Relaxed structures: Pnma CsPbBr3(010) on F-43m InP(110)

2 cells of CsPbBr3(010) on 6 of InP(110), with [001] along [1-10]; the film is strained by +4.9% and +4.8% in the plane and −2.4% along its normal. The learned potential PET-MAD placed the film on the substrate, for up to three pairs of terminations. DFT then relaxed up to 6 Å on each side of the interface, with the rest of the substrate held and the rest of the film rigid, and the same atoms of each slab alone.

The interface (48 Br, 16 Cs, 66 In, 66 P and 16 Pb atoms), relaxed in r2SCAN+rVV10:
212
Lattice="8.3241 0 0 0 17.658 0 0 0 57.6" pbc="T T F"
P 2.079 4.235 6.943
P 6.241 4.235 6.943
P 2.079 10.121 6.943
P 6.241 10.121 6.943
P 2.079 16.007 6.943
P 6.241 16.007 6.943
In 4.16 5.468 7.604
In 8.322 5.468 7.604
In 4.16 11.354 7.604
In 8.322 11.354 7.604
In 4.16 17.24 7.604
In 8.322 17.24 7.604
In 2.084 2.93 9.163
In 6.246 2.93 9.163
In 2.084 8.816 9.163
In 6.246 8.816 9.163
In 2.084 14.702 9.163
In 6.246 14.702 9.163
P 0.002 1.466 9.263
P 4.164 1.466 9.263
P 0.002 7.352 9.263
P 4.164 7.352 9.263
P 0.002 13.238 9.263
P 4.164 13.238 9.263
P 2.082 4.383 11.297
P 6.244 4.383 11.297
P 2.082 10.269 11.297
P 6.244 10.269 11.297
P 2.082 16.155 11.297
P 6.244 16.155 11.297
In 0.002 5.865 11.357
In 4.164 5.865 11.357
In 0.002 11.752 11.357
In 4.164 11.752 11.357
In 0.002 17.637 11.357
In 4.164 17.637 11.357
P 0 1.472 13.403
P 4.162 1.472 13.403
In 2.081 2.943 13.403
In 6.243 2.943 13.403
P 0 7.357 13.403
P 4.162 7.357 13.403
In 2.081 8.829 13.403
In 6.243 8.829 13.403
P 0 13.243 13.403
P 4.162 13.243 13.403
In 2.081 14.715 13.403
In 6.243 14.715 13.403
In 0 0 15.484
In 4.162 0 15.484
P 2.081 4.415 15.484
P 6.243 4.415 15.484
In 0 5.886 15.484
In 4.162 5.886 15.484
P 2.081 10.3 15.484
P 6.243 10.3 15.484
In 0 11.772 15.484
In 4.162 11.772 15.484
P 2.081 16.186 15.484
P 6.243 16.186 15.484
P 0 1.472 17.565
P 4.162 1.472 17.565
In 2.081 2.943 17.565
In 6.243 2.943 17.565
P 0 7.357 17.565
P 4.162 7.357 17.565
In 2.081 8.829 17.565
In 6.243 8.829 17.565
P 0 13.243 17.565
P 4.162 13.243 17.565
In 2.081 14.715 17.565
In 6.243 14.715 17.565
In 0 0 19.646
In 4.162 0 19.646
P 2.081 4.415 19.646
P 6.243 4.415 19.646
In 0 5.886 19.646
In 4.162 5.886 19.646
P 2.081 10.3 19.646
P 6.243 10.3 19.646
In 0 11.772 19.646
In 4.162 11.772 19.646
P 2.081 16.186 19.646
P 6.243 16.186 19.646
P 0 1.472 21.727
P 4.162 1.472 21.727
In 2.081 2.943 21.727
In 6.243 2.943 21.727
P 0 7.357 21.727
P 4.162 7.357 21.727
In 2.081 8.829 21.727
In 6.243 8.829 21.727
P 0 13.243 21.727
P 4.162 13.243 21.727
In 2.081 14.715 21.727
In 6.243 14.715 21.727
P 2.078 4.386 23.81
P 6.244 4.379 23.834
In 4.162 5.842 23.768
In 8.322 5.848 23.77
P 2.076 10.303 23.821
P 6.242 10.343 23.763
In 0.01 11.801 23.827
In 4.146 11.792 23.812
P 2.076 16.171 23.836
In 4.173 17.631 23.779
In 8.312 17.643 23.791
P 6.246 16.14 23.87
In 6.236 8.76 25.74
P 4.184 1.491 25.831
P 0.02 7.377 25.797
P 4.141 7.362 25.797
P 8.306 1.492 25.859
In 2.086 2.907 25.898
P 4.145 13.255 25.916
In 6.243 3.007 26.018
In 2.088 8.872 25.953
P -0.001 13.251 25.957
In 2.072 14.738 25.972
In 6.232 14.715 26.041
In 4.327 5.79 27.749
In 8.178 5.77 27.717
In 4.048 11.498 27.741
In 0.01 17.454 27.72
In 4.126 17.455 27.685
P 6.22 10.183 27.803
In 0.087 11.454 27.756
P 2.089 4.543 27.871
P 6.249 4.263 28.231
P 2.085 10.014 28.198
P 2.074 16.065 28.156
P 6.226 16.123 28.218
Br 4.012 1.635 29.817
Br 0.069 1.589 29.928
Br 4.259 7.209 30.108
Br 4.462 12.626 30.142
Br 0.082 7.06 30.151
Pb 6.41 9.229 30.336
Pb 2.029 3.647 30.375
Br 8.136 12.139 30.427
Pb 2.025 14.266 30.703
Pb 6.145 17.32 30.977
Br 4.005 15.894 32.2
Br 8.292 15.862 32.169
Cs 5.831 5.245 33.231
Br 5.666 1.573 33.27
Br 2.16 5.385 33.274
Cs 1.72 9.204 33.313
Br 5.315 9.535 33.316
Br 2.242 12.952 33.373
Cs 6.063 13.203 33.521
Cs 2.03 0.835 33.578
Br 0.045 2.579 35.797
Br 7.529 6.973 35.804
Br 0.045 11.408 35.797
Br 7.529 15.802 35.804
Pb 5.861 0.782 36.201
Pb 1.698 5.188 36.197
Pb 5.861 9.611 36.201
Pb 1.698 14.017 36.197
Br 4.213 3.388 36.6
Br 3.363 7.828 36.591
Br 4.213 12.217 36.6
Br 3.363 16.657 36.591
Br 6.489 0.643 39.068
Cs 1.863 1.358 39.069
Br 1.082 5.059 39.069
Cs 5.703 5.771 39.067
Br 6.489 9.472 39.068
Cs 1.863 10.187 39.069
Br 1.082 13.888 39.069
Cs 5.703 14.6 39.067
Br 4.214 3.385 41.541
Br 3.367 7.817 41.54
Br 4.214 12.214 41.541
Br 3.367 16.646 41.54
Pb 5.862 0.781 41.936
Pb 1.696 5.186 41.939
Pb 5.862 9.61 41.936
Pb 1.696 14.015 41.939
Br 0.045 2.578 42.336
Br 7.533 6.965 42.339
Br 0.045 11.407 42.336
Br 7.533 15.794 42.339
Cs 1.544 0.193 44.807
Br 5.243 0.904 44.807
Cs 6.026 4.606 44.808
Br 2.332 5.32 44.806
Cs 1.544 9.022 44.807
Br 5.243 9.733 44.807
Cs 6.026 13.435 44.808
Br 2.332 14.149 44.806
Br 8.222 2.611 47.287
Br 7.669 7.02 47.293
Br 8.222 11.44 47.287
Br 7.669 15.849 47.293
Pb 5.872 0.695 47.799
Pb 1.686 5.106 47.791
Pb 5.872 9.524 47.799
Pb 1.686 13.935 47.791
Br 4.104 3.178 48.114
Br 3.467 7.601 48.103
Br 4.104 12.007 48.114
Br 3.467 16.43 48.103
Cs 1.647 1.196 50.161
Cs 5.917 5.616 50.167
Cs 1.647 10.025 50.161
Cs 5.917 14.445 50.167
Br 6.356 0.459 50.637
Br 1.193 4.873 50.626
Br 6.356 9.289 50.637
Br 1.193 13.702 50.626

The strained slab of Pnma CsPbBr3(010) alone (48 Br, 16 Cs and 16 Pb atoms), relaxed in r2SCAN+rVV10:
80
Lattice="8.3241 0 0 0 17.658 0 0 0 33.6" pbc="T T F"
Br 3.742 7.469 6.718
Br 3.663 16.352 6.67
Pb 5.827 0.479 6.797
Br 3.866 3.05 6.774
Pb 1.743 4.9 6.8
Pb 5.851 9.324 6.787
Br 3.844 11.873 6.832
Pb 1.733 13.747 6.829
Br 7.785 7.276 7.337
Br 8.143 2.862 7.389
Br 8.147 11.69 7.431
Br 7.72 16.055 7.389
Cs 1.663 0.415 9.493
Br 5.356 0.922 9.549
Cs 5.907 4.871 9.482
Br 2.219 5.398 9.545
Cs 1.698 9.244 9.497
Br 5.388 9.706 9.55
Cs 5.917 13.614 9.583
Br 2.258 14.284 9.555
Br 0.057 2.57 12.09
Br 7.541 6.964 12.097
Br 0.057 11.399 12.09
Br 7.541 15.793 12.097
Pb 5.873 0.773 12.495
Pb 1.711 5.179 12.49
Pb 5.873 9.602 12.495
Pb 1.711 14.008 12.49
Br 4.226 3.379 12.893
Br 3.375 7.819 12.884
Br 4.226 12.208 12.893
Br 3.375 16.648 12.884
Br 6.501 0.633 15.361
Cs 1.875 1.349 15.362
Br 1.094 5.05 15.363
Cs 5.715 5.762 15.361
Br 6.501 9.463 15.361
Cs 1.875 10.178 15.362
Br 1.094 13.879 15.363
Cs 5.715 14.591 15.361
Br 4.226 3.376 17.834
Br 3.379 7.808 17.833
Br 4.226 12.205 17.834
Br 3.379 16.637 17.833
Pb 5.874 0.772 18.229
Pb 1.708 5.177 18.232
Pb 5.874 9.601 18.229
Pb 1.708 14.006 18.232
Br 0.057 2.568 18.63
Br 7.545 6.956 18.632
Br 0.057 11.397 18.63
Br 7.545 15.785 18.632
Cs 1.557 0.184 21.1
Br 5.255 0.894 21.1
Cs 6.039 4.597 21.101
Br 2.345 5.311 21.099
Cs 1.557 9.013 21.1
Br 5.255 9.723 21.1
Cs 6.039 13.426 21.101
Br 2.345 14.14 21.099
Br 8.234 2.602 23.581
Br 7.681 7.011 23.586
Br 8.234 11.431 23.581
Br 7.681 15.84 23.586
Pb 5.884 0.686 24.092
Pb 1.698 5.097 24.084
Pb 5.884 9.515 24.092
Pb 1.698 13.926 24.084
Br 4.116 3.168 24.407
Br 3.479 7.592 24.396
Br 4.116 11.998 24.407
Br 3.479 16.421 24.396
Cs 1.659 1.187 26.454
Cs 5.929 5.607 26.46
Cs 1.659 10.016 26.454
Cs 5.929 14.436 26.46
Br 6.369 0.45 26.93
Br 1.205 4.864 26.919
Br 6.369 9.279 26.93
Br 1.205 13.693 26.919

The interface (48 Br, 16 Cs, 66 In, 66 P and 16 Pb atoms), relaxed in r2SCAN+rVV10:
212
Lattice="8.3241 0 0 0 17.658 0 0 0 57.6" pbc="T T F"
P 2.079 4.235 7.021
P 6.241 4.235 7.021
P 2.079 10.121 7.021
P 6.241 10.121 7.021
P 2.079 16.007 7.021
P 6.241 16.007 7.021
In 4.16 5.468 7.682
In 8.322 5.468 7.682
In 4.16 11.354 7.682
In 8.322 11.354 7.682
In 4.16 17.24 7.682
In 8.322 17.24 7.682
In 2.084 2.93 9.241
In 6.246 2.93 9.241
In 2.084 8.816 9.241
In 6.246 8.816 9.241
In 2.084 14.702 9.241
In 6.246 14.702 9.241
P 0.002 1.466 9.341
P 4.164 1.466 9.341
P 0.002 7.352 9.341
P 4.164 7.352 9.341
P 0.002 13.238 9.341
P 4.164 13.238 9.341
P 2.082 4.383 11.375
P 6.244 4.383 11.375
In 0.002 5.865 11.435
In 4.164 5.865 11.435
P 2.082 10.269 11.375
P 6.244 10.269 11.375
In 0.002 11.752 11.435
In 4.164 11.752 11.435
P 2.082 16.155 11.375
P 6.244 16.155 11.375
In 0.002 17.637 11.435
In 4.164 17.637 11.435
P 0 1.472 13.481
P 4.162 1.472 13.481
In 2.081 2.943 13.481
In 6.243 2.943 13.481
P 0 7.357 13.481
P 4.162 7.357 13.481
In 2.081 8.829 13.481
In 6.243 8.829 13.481
P 0 13.243 13.481
P 4.162 13.243 13.481
In 2.081 14.715 13.481
In 6.243 14.715 13.481
In 0 0 15.562
In 4.162 0 15.562
P 2.081 4.415 15.562
P 6.243 4.415 15.562
In 0 5.886 15.562
In 4.162 5.886 15.562
P 2.081 10.3 15.562
P 6.243 10.3 15.562
In 0 11.772 15.562
In 4.162 11.772 15.562
P 2.081 16.186 15.562
P 6.243 16.186 15.562
P 0 1.472 17.643
P 4.162 1.472 17.643
In 2.081 2.943 17.643
In 6.243 2.943 17.643
P 0 7.357 17.643
P 4.162 7.357 17.643
In 2.081 8.829 17.643
In 6.243 8.829 17.643
P 0 13.243 17.643
P 4.162 13.243 17.643
In 2.081 14.715 17.643
In 6.243 14.715 17.643
In 0 0 19.724
In 4.162 0 19.724
P 2.081 4.415 19.724
P 6.243 4.415 19.724
In 0 5.886 19.724
In 4.162 5.886 19.724
P 2.081 10.3 19.724
P 6.243 10.3 19.724
In 0 11.772 19.724
In 4.162 11.772 19.724
P 2.081 16.186 19.724
P 6.243 16.186 19.724
P 0 1.472 21.805
P 4.162 1.472 21.805
In 2.081 2.943 21.805
In 6.243 2.943 21.805
P 0 7.357 21.805
P 4.162 7.357 21.805
In 2.081 8.829 21.805
In 6.243 8.829 21.805
P 0 13.243 21.805
P 4.162 13.243 21.805
In 2.081 14.715 21.805
In 6.243 14.715 21.805
In 0.003 11.747 23.848
In 4.157 11.741 23.849
In 0.004 0.007 23.901
P 2.074 4.375 23.925
P 6.25 4.381 23.915
In 0.003 5.868 23.867
In 4.16 5.855 23.86
P 2.084 10.275 23.898
P 6.239 10.28 23.899
P 2.076 16.167 23.911
P 6.247 16.178 23.896
In 4.157 17.652 23.866
P 4.156 1.518 25.941
P 0.012 7.425 25.894
P 4.148 13.206 25.921
P 8.323 13.233 25.947
P 0.001 1.426 26.045
P 4.165 7.345 25.961
In 6.227 8.836 26.031
In 2.111 8.85 26.043
In 2.1 14.7 26.031
In 6.207 14.679 25.983
In 2.036 2.965 26.099
In 6.284 2.953 26.072
In 8.322 11.263 27.511
In 4.175 5.429 27.609
In 4.159 17.275 27.56
In 0.004 5.757 27.763
In 4.172 11.535 27.811
In 8.307 17.251 27.827
P 6.31 4.312 28.224
P 6.229 10.123 28.243
P 6.189 15.925 28.184
P 2.119 15.963 28.246
P 2.039 4.327 28.267
P 2.1 10.137 28.261
Br 8.092 7.217 30.216
Br 4.295 12.884 30.279
Br 4.42 2.337 30.543
Br 8.096 0.158 30.575
Cs 0.141 13.353 30.628
Cs 4.189 8.278 30.74
Cs 8.313 3.571 31.179
Cs 4.403 16.582 31.345
Br 1.799 10.436 32.788
Br 2.442 5.915 33
Pb 4.235 3.282 33.198
Pb 0.112 7.735 33.196
Pb 4.113 12.196 33.251
Br 2.18 14.614 33.292
Pb 0.051 16.792 33.382
Br 2.005 1.403 33.477
Br 5.997 9.82 33.558
Br 6.433 14.367 33.567
Br 6.598 5.485 33.76
Br 6.075 1.006 34
Cs 8.217 2.937 36.174
Br 3.596 3.648 36.176
Cs 4.377 7.349 36.175
Br 0.679 8.065 36.175
Cs 8.217 11.766 36.174
Br 3.596 12.477 36.176
Cs 4.377 16.178 36.175
Br 0.679 16.894 36.175
Br 5.881 0.89 38.646
Br 6.728 5.322 38.648
Br 5.881 9.719 38.646
Br 6.728 14.151 38.648
Pb 4.21 3.521 39.046
Pb 0.052 7.926 39.043
Pb 4.21 12.35 39.046
Pb 0.052 16.755 39.043
Br 1.723 1.742 39.445
Br 2.559 6.13 39.443
Br 1.723 10.571 39.445
Br 2.559 14.959 39.443
Br 4.846 3.388 41.913
Cs 0.216 4.101 41.915
Br 7.757 7.804 41.914
Cs 4.058 8.514 41.914
Br 4.846 12.217 41.913
Cs 0.216 12.93 41.915
Br 7.757 16.633 41.914
Cs 4.058 17.343 41.914
Br 1.719 1.735 44.385
Br 2.559 6.129 44.378
Br 1.719 10.564 44.385
Br 2.559 14.958 44.378
Pb 4.212 3.519 44.778
Pb 0.051 7.925 44.783
Pb 4.212 12.349 44.778
Pb 0.051 16.754 44.783
Br 5.877 0.879 45.173
Br 6.727 5.32 45.181
Br 5.877 9.708 45.173
Br 6.727 14.149 45.181
Br 3.723 3.687 47.722
Cs 4.251 7.57 47.745
Br 0.566 8.14 47.722
Br 3.723 12.516 47.722
Cs 4.251 16.399 47.745
Br 0.566 16.969 47.722
Cs 0.03 3.167 47.77
Cs 0.03 11.996 47.77
Br 6.099 1.174 49.884
Br 6.482 5.601 49.876
Br 6.099 10.003 49.884
Br 6.482 14.43 49.876
Br 2.066 1.389 50.539
Pb 4.187 3.233 50.473
Br 2.186 5.786 50.483
Pb 0.076 7.65 50.465
Br 2.066 10.218 50.539
Pb 4.187 12.062 50.473
Br 2.186 14.615 50.483
Pb 0.076 16.479 50.465

The strained slab of Pnma CsPbBr3(010) alone (48 Br, 16 Cs and 16 Pb atoms), relaxed in r2SCAN+rVV10:
80
Lattice="8.3241 0 0 0 17.658 0 0 0 33.6" pbc="T T F"
Br 4.733 3.182 6.72
Br 7.875 7.59 6.721
Br 4.732 12.007 6.719
Br 7.871 16.421 6.722
Cs 8.284 3.914 7.259
Cs 4.33 8.329 7.255
Cs 8.281 12.742 7.257
Cs 4.327 17.163 7.254
Br 1.861 1.492 9.241
Br 2.431 5.904 9.241
Br 1.861 10.32 9.239
Br 2.429 14.731 9.235
Pb 4.228 3.432 9.562
Pb 0.061 7.845 9.563
Pb 4.226 12.261 9.561
Pb 0.06 16.674 9.562
Br 6.07 0.986 10.056
Br 6.547 5.403 10.06
Br 6.071 9.816 10.055
Br 6.546 14.232 10.059
Cs 8.227 2.933 12.531
Br 3.606 3.645 12.533
Cs 4.388 7.346 12.532
Br 0.689 8.061 12.531
Cs 8.227 11.762 12.531
Br 3.606 12.474 12.533
Cs 4.388 16.175 12.532
Br 0.689 16.89 12.531
Br 5.892 0.887 15.003
Br 6.738 5.319 15.005
Br 5.892 9.716 15.003
Br 6.738 14.148 15.005
Pb 4.221 3.518 15.402
Pb 0.062 7.923 15.399
Pb 4.221 12.347 15.402
Pb 0.062 16.752 15.399
Br 1.734 1.739 15.802
Br 2.57 6.126 15.8
Br 1.734 10.568 15.802
Br 2.57 14.955 15.8
Br 4.857 3.384 18.269
Cs 0.227 4.098 18.272
Br 7.767 7.8 18.27
Cs 4.069 8.511 18.27
Br 4.857 12.213 18.269
Cs 0.227 12.927 18.272
Br 7.767 16.629 18.27
Cs 4.069 17.34 18.27
Br 1.73 1.731 20.742
Br 2.57 6.125 20.735
Br 1.73 10.56 20.742
Br 2.57 14.954 20.735
Pb 4.223 3.516 21.135
Pb 0.061 7.921 21.139
Pb 4.223 12.345 21.135
Pb 0.061 16.751 21.139
Br 5.887 0.875 21.529
Br 6.738 5.316 21.538
Br 5.887 9.704 21.529
Br 6.738 14.145 21.538
Cs 0.041 3.164 24.126
Br 3.734 3.683 24.078
Cs 4.262 7.566 24.102
Br 0.576 8.137 24.079
Cs 0.041 11.992 24.126
Br 3.734 12.512 24.078
Cs 4.262 16.395 24.102
Br 0.576 16.966 24.079
Br 6.11 1.17 26.24
Br 6.493 5.597 26.232
Br 6.11 9.999 26.24
Br 6.493 14.426 26.232
Pb 4.198 3.229 26.829
Br 2.197 5.783 26.84
Pb 0.087 7.646 26.821
Pb 4.198 12.058 26.829
Br 2.197 14.612 26.84
Pb 0.087 16.475 26.821
Br 2.077 1.386 26.895
Br 2.077 10.215 26.895
